Relaxed structures: V(110) on Al-ended Ti2AlC(0001) (211 MAX structure)

The metal film is strained to fit the substrate, and the learned potential PET-MAD placed it. DFT then relaxed the substrate's upper half and the film's two nearest planes, with the rest of the film rigid.

The substrate's slab alone (10 Al, 10 C and 20 Ti atoms), relaxed in r2SCAN+rVV10:
40
Lattice="4.5741 -2.6409 0 1.5247 7.9226 0 0 0 30.7645" pbc="T T F"
Ti 1.524 -0.88 5.5
Ti 4.574 -0.88 5.5
Ti 3.049 1.761 5.5
Ti 1.524 4.401 5.5
Ti 4.574 4.401 5.5
C 4.573 -2.641 6.618
C 3.049 0 6.618
C 1.524 2.641 6.618
C 4.574 2.641 6.618
C 3.049 5.281 6.618
Ti 1.524 0.88 7.792
Ti 4.573 0.88 7.792
Ti 3.049 3.52 7.792
Ti 1.524 6.161 7.792
Ti 4.573 6.161 7.792
Al 1.525 -0.88 10.059
Al 4.574 -0.88 10.059
Al 3.049 1.761 10.059
Al 1.525 4.401 10.059
Al 4.574 4.401 10.059
Ti 3.049 -1.76 12.334
Ti 1.525 0.88 12.334
Ti 4.574 0.88 12.334
Ti 3.049 3.521 12.334
Ti 1.525 6.162 12.334
C 0 0 13.472
C 3.049 0 13.472
C 1.524 2.641 13.472
C 4.574 2.641 13.472
C 3.049 5.282 13.472
Ti 1.524 -0.88 14.634
Ti 4.574 -0.88 14.634
Ti 3.049 1.761 14.634
Ti 1.524 4.402 14.634
Ti 4.574 4.402 14.634
Al 3.049 -1.76 16.864
Al 1.524 0.881 16.864
Al 4.574 0.881 16.864
Al 3.049 3.521 16.864
Al 1.524 6.162 16.864

The strained film alone (24 V atoms), relaxed in r2SCAN+rVV10:
24
Lattice="4.5741 -2.6409 0 1.5247 7.9226 0 0 0 30.7645" pbc="T T F"
V 4.292 -0.565 19.462
V 2.005 0.755 19.462
V 4.8 2.076 19.462
V 2.513 3.396 19.462
V 5.308 4.717 19.463
V 3.021 6.037 19.462
V 2.892 -1.226 21.326
V 0.605 0.094 21.326
V 3.401 1.415 21.326
V 1.114 2.735 21.326
V 3.909 4.056 21.326
V 1.622 5.376 21.326
V 4.289 -0.566 23.319
V 2.002 0.754 23.319
V 4.798 2.075 23.319
V 2.51 3.395 23.319
V 5.306 4.716 23.319
V 3.019 6.036 23.319
V 2.892 -1.226 25.423
V 0.605 0.094 25.423
V 3.4 1.415 25.423
V 1.113 2.735 25.423
V 3.908 4.055 25.423
V 1.621 5.376 25.423
